Relaxed structures from a DFT study of the aqueous cleavage of the Si-C bond of SiF3-CH(SiH3)2 (a cluster model of SiC or SiCO) by F⁻; 3 further explicit waters

They can include metastable forms and fragments. Learned potentials proposed many of the starting structures.

The reactants' complex (1 C, 4 F, 13 H, 3 O and 3 Si atoms, charge -1, singlet), relaxed in B3LYP-D4 in a continuum of water:
24
pbc="F F F"
F 1.152 0.038 2.577
Si 0.127 -1.004 1.93
F 0.91 -2.393 1.845
F -0.978 -1.251 3.063
C -0.604 -0.427 0.377
Si -1.982 0.855 0.607
Si -1.166 -1.809 -0.791
F 1.765 1.21 -1.161
O 2.872 -0.931 -0.208
O 1.262 2.787 0.84
O 0.026 0.925 -3.06
H 0.208 0.109 -0.153
H -3.275 0.16 0.829
H -2.071 1.667 -0.629
H -1.709 1.734 1.769
H 0.007 -2.422 -1.457
H -1.892 -2.849 -0.022
H -2.084 -1.243 -1.808
H 2.448 -0.119 -0.6
H 2.423 -1.674 -0.637
H 1.453 2.173 0.077
H 1.256 2.212 1.619
H 0.678 1.045 -2.315
H -0.824 1.206 -2.692

The products' complex (1 C, 4 F, 13 H, 3 O and 3 Si atoms, charge -1, singlet), relaxed in B3LYP-D4 in a continuum of water:
24
pbc="F F F"
F -2.536 0.49 1.462
Si -1.774 1.914 1.17
F -2.749 3.212 0.934
F -1.91 1.575 -0.517
C 0.07 -1.624 0.345
Si 1.005 -1.194 1.909
Si 1.081 -2.42 -1.012
F -1.763 2.237 2.828
O -0.138 2.044 1.103
O 1.397 1.621 -1.143
O -0.618 0.505 -2.658
H -0.754 -2.309 0.614
H 0.116 -0.6 2.938
H 2.111 -0.244 1.628
H 1.609 -2.425 2.49
H 1.715 -3.676 -0.527
H 0.24 -2.759 -2.189
H 2.166 -1.509 -1.463
H -0.858 1.019 -3.444
H 2.063 0.953 -0.92
H 0.326 1.881 0.248
H 0.796 1.177 -1.788
H -1.205 0.84 -1.948
H -0.39 -0.709 -0.059

An intermediate (1 C, 4 F, 13 H, 3 O and 3 Si atoms, charge -1, singlet), relaxed in B3LYP-D4 in a continuum of water:
24
pbc="F F F"
F -0.888 1.127 -0.496
Si 0.014 0.081 0.397
F -0.646 -1.38 0.744
F 0.577 -0.597 -1.1
C 1.737 0.531 0.946
Si 3.027 -0.778 0.563
Si 2.261 2.205 0.274
F -0.74 0.712 1.807
O -3.557 0.413 1.526
O -3.748 -1.111 -0.822
O -1.593 -1.503 -2.528
H 1.723 0.662 2.043
H 4.181 -0.61 1.486
H 3.545 -0.653 -0.823
H 2.499 -2.154 0.746
H 2.207 2.222 -1.21
H 3.656 2.51 0.686
H 1.379 3.284 0.789
H -3.58 -0.12 0.7
H -2.608 0.551 1.7
H -4.021 -2.009 -0.581
H -2.967 -1.237 -1.413
H -1.692 -0.963 -3.327
H -0.767 -1.183 -2.109

An intermediate (1 C, 4 F, 13 H, 3 O and 3 Si atoms, charge -1, singlet), relaxed in B3LYP-D4 in a continuum of water:
24
pbc="F F F"
F -1.497 -0.177 0.34
Si 0.14 -0.713 0.546
F 0.648 0.91 0.495
F -0.458 -2.24 1.003
C 0.388 -1.113 -1.318
Si 1.798 -2.283 -1.655
Si 0.482 0.403 -2.397
F 1.699 -1.176 1.054
O -0.165 -0.289 2.493
O -1.169 2.118 3.008
O -2.326 2.364 0.537
H -0.52 -1.649 -1.654
H 1.75 -3.51 -0.816
H 3.129 -1.647 -1.461
H 1.773 -2.752 -3.073
H 0.425 0.033 -3.844
H 1.756 1.151 -2.219
H -0.64 1.351 -2.17
H -0.534 0.625 2.689
H -0.464 2.769 3.147
H -1.582 2.361 2.141
H -0.769 -0.926 2.906
H -1.856 2.933 -0.091
H -2.008 1.453 0.341

A reactant or product on its own (1 C, 3 F, 7 H and 3 Si atoms, singlet), relaxed in B3LYP-D4 in a continuum of water:
14
pbc="F F F"
F -2.246 0.383 -1.869
Si -1.217 0.992 -0.812
F -0.746 2.385 -1.434
F -2.096 1.377 0.466
C 0.151 -0.126 -0.408
Si 1.601 0.713 0.488
Si -0.382 -1.702 0.511
H 0.547 -0.469 -1.385
H 2.512 -0.337 1.004
H 1.081 1.512 1.625
H 2.333 1.6 -0.446
H 0.677 -2.722 0.339
H -0.549 -1.396 1.952
H -1.665 -2.212 -0.031
